Relaxed crystal structures

KBiFe2O5 (Pbcn), relaxed in r2SCAN+rVV10:
{"group": "Pbcn", "cell": {"a": 7.954, "b": 11.719, "c": 5.693}, "sites": [["K", "4c", 0, 0.1163, 0.25], ["Bi", "4c", 0, 0.5882, 0.25], ["Fe", "8d", 0.217, 0.1597, 0.7261], ["O", "4c", 0, 0.8914, 0.25], ["O", "8d", 0.1527, 0.4567, 0.0853], ["O", "8d", 0.2166, 0.2777, 0.5075]]}

KBiFe2O5 (Cmc21), relaxed in r2SCAN+rVV10:
{"group": "Cmc2_1", "cell": {"a": 8.043, "b": 11.533, "c": 5.62}, "sites": [["K", "4a", 0, 0.1175, 0.55], ["Bi", "4a", 0.5, 0.0905, 0.5329], ["Fe", "8b", 0.2159, 0.1562, 0.0644], ["O", "4a", 0, 0.1099, 0.0269], ["O", "8b", 0.3343, 0.0344, 0.2154], ["O", "8b", 0.2875, 0.2241, 0.7856]]}

KBiFe2O5 (Cmc21), relaxed in HSE06+D3:
{"group": "Cmc2_1", "cell": {"a": 8.075, "b": 11.49, "c": 5.608}, "sites": [["K", "4a", 0, 0.1187, 0.55], ["Bi", "4a", 0.5, 0.0897, 0.5276], ["Fe", "8b", 0.215, 0.156, 0.0628], ["O", "4a", 0, 0.1084, 0.0263], ["O", "8b", 0.3372, 0.0347, 0.2095], ["O", "8b", 0.2877, 0.2239, 0.7842]]}

Bi4Fe6O15 (R3m), relaxed in r2SCAN+rVV10:
{"group": "R3m", "cell": {"a": 12.991, "c": 7.82}, "sites": [["Bi", "3a", 0, 0, 0.255], ["Bi", "9b", 0.0989, 0.9011, 0.916], ["Fe", "18c", 0, 0.7525, 0.5054], ["O", "9b", 0.087, 0.913, 0.466], ["O", "9b", 0.1739, 0.8261, 0.0897], ["O", "18c", 0.7328, 0.7272, 0.7375], ["O", "9b", 0.927, 0.073, 0.0605]]}

RbBiFe2O5 (Cmc21), relaxed in r2SCAN+rVV10:
{"group": "Cmc2_1", "cell": {"a": 8.075, "b": 11.748, "c": 5.683}, "sites": [["Rb", "4a", 0, 0.112, 0.55], ["Bi", "4a", 0.5, 0.0857, 0.5338], ["Fe", "8b", 0.2167, 0.1615, 0.0679], ["O", "4a", 0, 0.1198, 0.0348], ["O", "8b", 0.3346, 0.0394, 0.2115], ["O", "8b", 0.2863, 0.2199, 0.7835]]}

RbBiCo2O5 (Cmc21), relaxed in r2SCAN+rVV10:
{"group": "Cmc2_1", "cell": {"a": 8.04, "b": 11.623, "c": 5.657}, "sites": [["Rb", "4a", 0, 0.1187, 0.55], ["Bi", "4a", 0.5, 0.0871, 0.5142], ["Co", "8b", 0.2125, 0.1586, 0.0531], ["O", "4a", 0, 0.1121, 0.0453], ["O", "8b", 0.3356, 0.0384, 0.2022], ["O", "8b", 0.2835, 0.2274, 0.7931]]}

RbBiFe2O5 (Pbcn), relaxed in r2SCAN+rVV10:
{"group": "Pbcn", "cell": {"a": 7.94, "b": 11.915, "c": 5.765}, "sites": [["Rb", "4c", 0, 0.111, 0.25], ["Bi", "4c", 0, 0.5839, 0.25], ["Fe", "8d", 0.2187, 0.1639, 0.7249], ["O", "4c", 0, 0.8826, 0.25], ["O", "8d", 0.1531, 0.4541, 0.0882], ["O", "8d", 0.2157, 0.2793, 0.5076]]}

RbBiFe2O5 (P2/c), relaxed in r2SCAN+rVV10:
{"group": "P2/c", "cell": {"a": 7.802, "b": 5.999, "c": 5.746, "beta": 94.02}, "sites": [["Rb", "2e", 0, 0.1824, 0.75], ["Bi", "2f", 0.5, 0.1757, 0.75], ["Fe", "4g", 0.2335, 0.3391, 0.2674], ["O", "2e", 0, 0.2922, 0.25], ["O", "4g", 0.3399, 0.0827, 0.4028], ["O", "4g", 0.2912, 0.4342, 0.9786]]}
